Relaxed structures from a DFT study of Ga on Hf's site next to N on O's site in HfZrO4 (Pc); polar orthorhombic phase, Hf and Zr in alternate (001) planes, at a 4-fold site of O

They can include metastable forms, forms that only their symmetry keeps from distorting, and reference structures, such as a clean host or a free molecule. Many lattices were held, and may come from another functional. Learned potentials proposed many of the starting structures, and made any amorphous part.

A supercell with the defect (1 Ga, 15 Hf, 1 N, 63 O and 16 Zr atoms, charge +2), relaxed in HSE06:
96
Lattice="10.5309 0 -0.0159 -0.0154 5.0511 10.1562 5.2654 -10.1022 -0.008" pbc="T T T"
Hf 5.457 -8.935 0.027
Hf 10.726 -8.948 0.028
Hf 13.32 -6.258 0.036
Hf 10.714 -3.862 -0.01
Hf 2.82 -1.131 0.027
Hf 5.404 -3.867 0.051
Hf 8.084 -1.149 0.058
O 6.688 -5.234 1.245
O 9.316 -4.859 1.197
O 11.952 -5.228 1.287
O 4.045 -4.875 1.299
O 1.455 -0.158 1.271
O 6.705 -0.162 1.287
O 4.083 0.171 1.275
O 9.349 0.171 1.3
O 5.968 -7.927 1.796
O 11.245 -7.919 1.79
O 13.865 -7.259 1.775
O 8.595 -7.215 1.768
O 5.949 -2.874 1.814
O 11.223 -2.869 1.784
O 3.341 -2.18 1.787
O 8.588 -2.168 1.828
Zr 5.105 -6.232 2.531
Zr 10.367 -6.232 2.525
Zr 7.738 -3.886 2.506
Zr 12.997 -3.86 2.54
Zr 5.101 -1.19 2.564
Zr 10.391 -1.214 2.567
Zr 2.503 1.208 2.553
Zr 7.737 1.19 2.587
O 6.472 -5.22 3.797
O 11.742 -5.224 3.813
O 3.839 -4.872 3.84
O 9.106 -4.881 3.775
O 1.228 -0.179 3.833
O 6.464 -0.198 3.838
O 3.856 0.187 3.84
O 9.09 0.18 3.931
O 7.122 -7.869 4.299
O 12.402 -7.876 4.321
O 9.777 -7.261 4.339
O 15.04 -7.244 4.269
O 7.133 -2.883 4.32
O 12.416 -2.822 4.325
O 4.506 -2.213 4.348
O 9.776 -2.222 4.331
Ga 10.684 1.279 4.557
Hf 8.047 -6.23 5.035
Hf 8.015 -1.273 5.031
Hf 13.333 -6.24 5.058
Hf 5.411 -3.915 5.062
Hf 10.705 -3.879 5.052
Hf 2.842 -1.18 5.064
Hf 5.463 1.192 5.104
O 6.641 -5.278 6.345
O 11.954 -5.246 6.338
O 9.281 -4.816 6.321
O 6.919 -0.037 6.329
O 14.579 -4.88 6.359
O 4.143 0.153 6.395
N 10.805 0.695 6.419
O 11.997 -0.11 6.472
O 11.242 -2.896 6.843
O 6.019 -2.826 6.802
O 8.665 2.8 6.826
O 3.312 -2.165 6.877
O 8.673 -2.03 6.859
O 5.925 2.232 6.902
O 3.276 2.911 6.86
O 11.178 1.852 7.147
Zr 10.337 -6.17 7.602
Zr 15.588 -6.229 7.644
Zr 12.994 -3.874 7.601
Zr 7.726 -3.838 7.592
Zr 5.112 -1.234 7.674
Zr 7.641 1.31 7.744
Zr 10.478 -1.288 7.78
Zr 2.66 1.271 7.809
O 9.1 0.162 8.758
O 6.482 -5.205 8.876
O 11.738 -5.237 8.901
O 14.384 -4.901 8.883
O 9.109 -4.84 8.889
O 6.435 -0.14 8.904
O 11.785 -0.165 8.966
O 3.863 0.126 8.973
O 4.449 2.79 9.33
O 7.139 -2.811 9.363
O 12.374 -2.822 9.357
O 4.499 -2.247 9.41
O 9.751 2.846 9.422
O 9.79 -2.199 9.472
O 1.885 2.248 9.476
O 7.112 2.232 9.502
Hf 8.047 -1.152 10.126

A supercell with the defect (1 Ga, 15 Hf, 1 N, 63 O and 16 Zr atoms, charge +2), relaxed in PBEsol:
96
Lattice="10.5309 0 -0.0159 -0.0154 5.0511 10.1562 5.2654 -10.1022 -0.008" pbc="T T T"
Hf 10.728 -8.955 0.017
Hf 5.459 -8.939 0.012
Hf 13.327 -6.256 0.024
Hf 5.404 -3.866 0.046
Hf 2.822 -1.127 0.013
Hf 8.088 -1.138 0.045
O 6.679 -5.244 1.25
O 9.307 -4.849 1.199
O 11.94 -5.239 1.28
O 4.034 -4.866 1.297
O 1.438 -0.174 1.272
O 6.69 -0.175 1.289
O 4.068 0.183 1.275
O 9.335 0.185 1.298
O 5.958 -7.941 1.805
O 11.236 -7.934 1.801
O 8.584 -7.204 1.781
O 13.858 -7.247 1.785
O 5.943 -2.888 1.83
O 11.213 -2.882 1.789
O 3.334 -2.169 1.795
O 8.58 -2.155 1.835
Zr 5.108 -6.228 2.521
Zr 10.367 -6.231 2.512
Zr 7.742 -3.887 2.499
Zr 12.996 -3.864 2.525
Zr 2.499 1.2 2.541
Zr 5.103 -1.184 2.553
Zr 10.389 -1.209 2.553
Zr 7.736 1.185 2.581
O 6.486 -5.23 3.798
O 11.757 -5.243 3.808
O 3.852 -4.862 3.834
O 9.121 -4.869 3.777
O 1.24 -0.197 3.837
O 6.474 -0.21 3.842
O 3.87 0.201 3.839
O 9.095 0.187 3.929
O 7.133 -7.885 4.309
O 12.411 -7.893 4.334
O 9.786 -7.248 4.35
O 15.05 -7.227 4.28
O 7.145 -2.897 4.333
O 12.427 -2.842 4.333
O 9.787 -2.21 4.343
O 4.517 -2.201 4.355
Ga 10.686 1.279 4.548
Hf 8.049 -6.226 5.027
Hf 13.334 -6.234 5.044
Hf 10.706 -3.888 5.036
Hf 8.019 -1.271 5.031
Hf 5.412 -3.918 5.051
Hf 2.839 -1.176 5.052
Hf 5.459 1.186 5.094
O 6.629 -5.287 6.345
O 11.944 -5.26 6.336
O 9.269 -4.809 6.317
O 6.883 -0.062 6.346
O 14.566 -4.871 6.355
O 4.121 0.168 6.393
N 10.783 0.691 6.418
O 11.987 -0.129 6.469
O 11.23 -2.915 6.847
O 6.004 -2.841 6.813
O 8.66 2.803 6.827
O 3.3 -2.147 6.885
O 8.66 -2.025 6.874
O 5.912 2.218 6.914
O 3.265 2.925 6.873
O 11.161 1.846 7.164
Zr 10.337 -6.163 7.591
Zr 15.588 -6.226 7.628
Zr 12.995 -3.874 7.587
Zr 7.724 -3.843 7.582
Zr 5.118 -1.219 7.656
Zr 7.635 1.31 7.743
Zr 10.476 -1.294 7.774
Zr 2.657 1.259 7.79
O 9.11 0.176 8.764
O 11.756 -5.251 8.9
O 6.498 -5.22 8.875
O 14.4 -4.884 8.879
O 9.125 -4.824 8.888
O 6.443 -0.151 8.914
O 11.798 -0.176 8.96
O 3.876 0.14 8.971
O 4.469 2.816 9.349
O 7.151 -2.827 9.376
O 12.383 -2.836 9.363
O 4.511 -2.231 9.414
O 9.76 2.862 9.429
O 9.801 -2.186 9.491
O 1.899 2.232 9.483
O 7.124 2.22 9.514
Hf 8.046 -1.147 10.119
Hf 10.698 1.182 10.128

A supercell with the defect (1 Ga, 15 Hf, 1 N, 63 O and 16 Zr atoms, charge +2), relaxed in RPBE:
96
Lattice="10.5309 0 -0.0159 -0.0154 5.0511 10.1562 5.2654 -10.1022 -0.008" pbc="T T T"
Hf 10.729 -8.959 0.006
Hf 5.46 -8.94 0.006
Hf 13.334 -6.254 0.01
Hf 5.407 -3.862 0.036
Hf 2.82 -1.131 0.001
Hf 8.09 -1.138 0.036
O 6.664 -5.258 1.24
O 9.292 -4.832 1.185
O 11.925 -5.252 1.262
O 4.019 -4.85 1.279
O 1.422 -0.188 1.262
O 6.674 -0.193 1.277
O 4.051 0.199 1.264
O 9.32 0.201 1.291
O 5.941 -7.957 1.836
O 11.216 -7.953 1.827
O 8.566 -7.185 1.806
O 13.842 -7.228 1.809
O 11.195 -2.895 1.803
O 3.312 -2.149 1.826
O 5.927 -2.905 1.856
O 8.563 -2.135 1.866
Zr 5.104 -6.219 2.51
Zr 10.366 -6.228 2.498
Zr 7.742 -3.89 2.488
Zr 12.991 -3.865 2.511
Zr 5.1 -1.18 2.541
Zr 10.389 -1.207 2.547
Zr 2.5 1.196 2.532
Zr 7.733 1.181 2.568
O 11.768 -5.257 3.791
O 6.502 -5.245 3.786
O 9.135 -4.852 3.764
O 3.863 -4.841 3.815
O 1.253 -0.214 3.823
O 6.486 -0.224 3.831
O 3.884 0.216 3.825
O 9.102 0.206 3.924
O 7.163 -7.917 4.345
O 15.079 -7.191 4.309
O 12.431 -7.91 4.352
O 9.806 -7.224 4.375
O 7.171 -2.917 4.359
O 12.445 -2.866 4.357
O 4.539 -2.178 4.379
O 9.815 -2.183 4.374
Ga 10.688 1.289 4.533
Hf 8.048 -6.226 5.023
Hf 13.335 -6.229 5.031
Hf 5.414 -3.917 5.041
Hf 10.705 -3.897 5.029
Hf 8.025 -1.266 5.024
Hf 2.836 -1.175 5.039
Hf 5.459 1.187 5.082
O 6.612 -5.303 6.335
O 11.93 -5.278 6.324
O 14.553 -4.856 6.343
O 9.253 -4.803 6.307
O 6.866 -0.077 6.341
O 11.942 -0.161 6.444
O 4.094 0.182 6.373
N 10.73 0.682 6.403
O 5.984 -2.856 6.837
O 8.647 2.813 6.836
O 11.206 -2.944 6.88
O 3.274 -2.125 6.911
O 8.638 -2.013 6.895
O 5.89 2.195 6.942
O 3.242 2.935 6.908
O 11.132 1.837 7.164
Zr 10.336 -6.165 7.587
Zr 15.592 -6.222 7.614
Zr 12.995 -3.878 7.58
Zr 7.722 -3.847 7.574
Zr 5.119 -1.209 7.638
Zr 2.637 1.23 7.746
Zr 7.641 1.303 7.729
Zr 10.46 -1.295 7.753
O 9.122 0.19 8.75
O 11.773 -5.272 8.884
O 6.509 -5.236 8.862
O 14.415 -4.868 8.867
O 9.135 -4.805 8.873
O 6.455 -0.17 8.901
O 11.81 -0.201 8.936
O 3.887 0.166 8.947
O 7.173 -2.851 9.402
O 12.419 -2.873 9.4
O 4.537 -2.205 9.432
O 4.513 2.865 9.402
O 9.787 2.883 9.446
O 9.825 -2.164 9.512
O 1.927 2.202 9.488
O 7.159 2.191 9.531
Hf 8.045 -1.146 10.112
Hf 10.702 1.176 10.109

A supercell with the defect (1 Ga, 15 Hf, 1 N, 63 O and 16 Zr atoms, charge +2), relaxed in r2SCAN:
96
Lattice="10.5309 0 -0.0159 -0.0154 5.0511 10.1562 5.2654 -10.1022 -0.008" pbc="T T T"
Hf 10.728 -8.955 0.019
Hf 5.458 -8.939 0.016
Hf 13.328 -6.253 0.023
Hf 5.405 -3.866 0.044
Hf 2.821 -1.129 0.013
Hf 8.087 -1.14 0.047
O 6.681 -5.244 1.243
O 9.309 -4.847 1.19
O 11.943 -5.239 1.273
O 4.037 -4.865 1.288
O 1.442 -0.173 1.266
O 6.694 -0.174 1.283
O 4.071 0.184 1.269
O 9.339 0.185 1.296
O 5.955 -7.943 1.809
O 11.232 -7.936 1.803
O 8.58 -7.2 1.784
O 13.853 -7.244 1.785
O 5.939 -2.89 1.83
O 11.21 -2.883 1.788
O 3.328 -2.165 1.799
O 8.575 -2.15 1.841
Zr 5.11 -6.228 2.522
Zr 10.372 -6.231 2.513
Zr 7.745 -3.886 2.5
Zr 13 -3.861 2.527
Zr 2.504 1.202 2.543
Zr 5.106 -1.187 2.555
Zr 10.393 -1.212 2.558
Zr 7.74 1.189 2.582
O 6.486 -5.23 3.797
O 11.756 -5.24 3.807
O 3.852 -4.859 3.833
O 9.121 -4.869 3.775
O 1.237 -0.191 3.835
O 6.475 -0.209 3.841
O 3.869 0.2 3.838
O 9.099 0.194 3.936
O 7.129 -7.885 4.32
O 12.408 -7.886 4.336
O 15.05 -7.23 4.283
O 7.145 -2.892 4.337
O 12.422 -2.835 4.336
O 9.786 -2.212 4.348
O 9.783 -7.251 4.356
O 4.515 -2.203 4.361
Ga 10.688 1.281 4.546
Hf 8.047 -6.226 5.03
Hf 13.336 -6.234 5.045
Hf 10.705 -3.889 5.04
Hf 8.019 -1.268 5.03
Hf 5.412 -3.916 5.052
Hf 2.836 -1.174 5.053
Hf 5.459 1.188 5.094
O 6.631 -5.288 6.339
O 11.947 -5.261 6.33
O 9.271 -4.81 6.312
O 6.89 -0.059 6.338
O 14.571 -4.87 6.35
O 4.121 0.169 6.384
N 10.767 0.686 6.409
O 11.98 -0.137 6.456
O 6.002 -2.841 6.814
O 8.657 2.806 6.825
O 11.225 -2.921 6.853
O 3.293 -2.144 6.887
O 8.658 -2.021 6.873
O 5.909 2.214 6.917
O 3.259 2.925 6.878
O 11.155 1.846 7.155
Zr 10.342 -6.167 7.595
Zr 15.595 -6.228 7.63
Zr 13 -3.874 7.591
Zr 7.728 -3.84 7.584
Zr 5.12 -1.22 7.657
Zr 7.644 1.308 7.741
Zr 10.477 -1.297 7.773
Zr 2.651 1.253 7.779
O 9.113 0.175 8.762
O 11.757 -5.251 8.899
O 6.496 -5.218 8.874
O 14.4 -4.885 8.88
O 9.123 -4.824 8.886
O 6.445 -0.152 8.909
O 11.798 -0.177 8.954
O 3.875 0.145 8.964
O 7.149 -2.823 9.381
O 12.383 -2.833 9.37
O 4.51 -2.233 9.419
O 4.474 2.819 9.362
O 9.76 2.857 9.432
O 9.798 -2.19 9.493
O 1.898 2.234 9.479
O 7.127 2.22 9.516
Hf 8.046 -1.148 10.121
Hf 10.7 1.183 10.128
